Relaxed structures: P63/mmc Tl(0001) on Fm-3m TiC(100)

7 cells of Tl(0001) on 8 of TiC(100), with [1-100] along [011]; the film is strained by +0.9% and −0.1% in the plane and −0.2% along its normal. The learned potential PET-MAD placed the film on the substrate, for up to three pairs of terminations. DFT then relaxed up to 6 Å on each side of the interface, with the rest of the substrate held and the rest of the film rigid, and the same atoms of each slab alone.

The interface (C48Ti48Tl35), relaxed in r2SCAN+rVV10:
131
Lattice="-6.1178 0 0 -3.0589 -12.2356 0 0 0 38.4" pbc="T T F"
C -6.119 -9.177 6.865
C -3.06 -9.177 6.865
C -6.119 -6.118 6.865
C -3.06 -6.118 6.865
C -6.119 -3.059 6.865
C -3.06 -3.059 6.865
C -3.06 0 6.865
C -0.001 0 6.865
Ti -7.649 -10.706 6.966
Ti -4.59 -10.706 6.966
Ti -7.649 -7.647 6.966
Ti -4.59 -7.647 6.966
Ti -4.59 -4.588 6.966
Ti -1.531 -4.588 6.966
Ti -4.59 -1.529 6.966
Ti -1.531 -1.529 6.966
C -7.649 -10.707 9.038
C -4.59 -10.707 9.038
C -7.649 -7.648 9.038
C -4.59 -7.648 9.038
C -4.59 -4.589 9.038
C -1.531 -4.589 9.038
C -4.59 -1.53 9.038
C -1.531 -1.53 9.038
Ti -6.119 -12.234 9.055
Ti -3.06 -12.234 9.055
Ti -6.119 -9.175 9.055
Ti -3.06 -9.175 9.055
Ti -6.119 -6.116 9.055
Ti -3.06 -6.116 9.055
Ti -6.119 -3.057 9.055
Ti -3.06 -3.057 9.055
Ti -7.648 -10.704 11.199
Ti -4.589 -10.704 11.199
C -6.118 -9.178 11.191
C -3.059 -9.178 11.191
Ti -7.648 -7.645 11.199
Ti -4.589 -7.645 11.199
C -6.118 -6.119 11.191
C -3.059 -6.119 11.191
Ti -4.589 -4.586 11.199
Ti -1.531 -4.586 11.199
C -6.118 -3.06 11.191
C -3.059 -3.06 11.191
Ti -4.589 -1.527 11.199
Ti -1.531 -1.527 11.199
C -3.059 -0.001 11.191
C 0 -0.001 11.191
Ti -6.118 -9.177 13.347
Ti -3.059 -9.177 13.347
Ti -6.117 -6.117 13.346
Ti -3.059 -6.116 13.346
Ti -6.118 -3.057 13.349
Ti -3.059 -3.057 13.348
Ti -3.059 0 13.349
Ti 0 0 13.35
C -7.647 -10.706 13.367
C -4.589 -10.705 13.368
C -7.647 -7.647 13.366
C -4.588 -7.646 13.366
C -4.588 -4.588 13.367
C -1.53 -4.587 13.366
C -4.588 -1.529 13.368
C -1.53 -1.528 13.368
Ti -7.647 -10.705 15.485
Ti -4.587 -10.704 15.486
C -6.118 -9.175 15.535
C -3.057 -9.176 15.535
Ti -7.647 -7.646 15.48
Ti -4.588 -7.646 15.481
C -6.119 -6.117 15.532
C -3.056 -6.118 15.533
Ti -4.588 -4.589 15.483
Ti -1.528 -4.588 15.482
C -6.118 -3.059 15.538
C -3.057 -3.059 15.539
Ti -4.588 -1.53 15.488
Ti -1.528 -1.528 15.488
C -6.117 0.001 15.54
C -3.058 0.001 15.54
Ti -6.116 -12.233 17.592
Ti -3.058 -12.234 17.592
Ti -6.113 -9.171 17.585
Ti -3.061 -9.172 17.586
Ti -6.112 -6.119 17.582
Ti -3.062 -6.12 17.582
Ti -6.113 -3.063 17.59
Ti -3.06 -3.062 17.59
C -7.645 -10.708 17.716
C -4.585 -10.699 17.722
C -7.645 -7.649 17.717
C -4.586 -7.643 17.721
C -4.586 -4.593 17.72
C -1.527 -4.59 17.717
C -4.586 -1.535 17.719
C -1.526 -1.527 17.72
Tl -7.696 -7.655 20.244
Tl -1.573 -4.333 20.247
Tl -7.683 -10.988 20.25
Tl -4.619 -9.681 20.275
Tl -4.634 -5.823 20.282
Tl -4.626 -2.163 20.267
Tl -1.566 -0.961 20.26
Tl -3.061 -12.157 23.148
Tl -6.106 -3.43 23.147
Tl -6.117 -10.43 23.212
Tl -3.072 -8.659 23.167
Tl -6.109 -6.934 23.178
Tl -3.063 -5.176 23.202
Tl -3.056 -1.693 23.22
Tl -8.097 -10.505 25.947
Tl -5.038 -8.757 25.947
Tl -1.979 -7.009 25.947
Tl -5.038 -5.261 25.947
Tl -1.979 -3.513 25.947
Tl -5.038 -1.765 25.947
Tl -1.979 -0.017 25.947
Tl -6.069 -10.508 28.692
Tl -3.01 -8.76 28.692
Tl -6.069 -7.012 28.692
Tl -3.01 -5.264 28.692
Tl -6.069 -3.516 28.692
Tl -3.01 -1.768 28.692
Tl -6.069 -0.02 28.692
Tl -8.098 -10.508 31.492
Tl -5.039 -8.76 31.492
Tl -1.98 -7.012 31.492
Tl -5.039 -5.264 31.492
Tl -1.98 -3.516 31.492
Tl -5.039 -1.768 31.492
Tl -1.98 -0.02 31.492

The strained slab of P63/mmc Tl(0001) alone (Tl35), relaxed in r2SCAN+rVV10:
35
Lattice="-6.1178 0 0 -3.0589 -12.2356 0 0 0 25.6" pbc="T T F"
Tl -5.033 -12.195 7.362
Tl -8.092 -10.447 7.36
Tl -5.031 -8.699 7.361
Tl -1.971 -6.951 7.363
Tl -5.028 -5.202 7.36
Tl -1.972 -3.455 7.36
Tl -5.032 -1.707 7.358
Tl -3.055 -12.088 10.128
Tl -6.115 -10.339 10.128
Tl -3.055 -8.592 10.128
Tl -6.112 -6.842 10.128
Tl -3.053 -5.095 10.129
Tl -6.113 -3.348 10.126
Tl -3.055 -1.601 10.128
Tl -5.033 -12.138 12.803
Tl -8.092 -10.39 12.803
Tl -5.033 -8.642 12.803
Tl -1.974 -6.894 12.803
Tl -5.033 -5.146 12.803
Tl -1.974 -3.398 12.803
Tl -5.033 -1.651 12.803
Tl -9.123 -12.142 15.549
Tl -6.064 -10.394 15.549
Tl -3.005 -8.646 15.549
Tl -6.064 -6.898 15.549
Tl -3.005 -5.15 15.549
Tl -6.064 -3.402 15.549
Tl -3.005 -1.654 15.549
Tl -5.034 -12.141 18.349
Tl -8.092 -10.393 18.349
Tl -5.034 -8.645 18.349
Tl -1.975 -6.897 18.349
Tl -5.034 -5.149 18.349
Tl -1.975 -3.401 18.349
Tl -5.034 -1.653 18.349
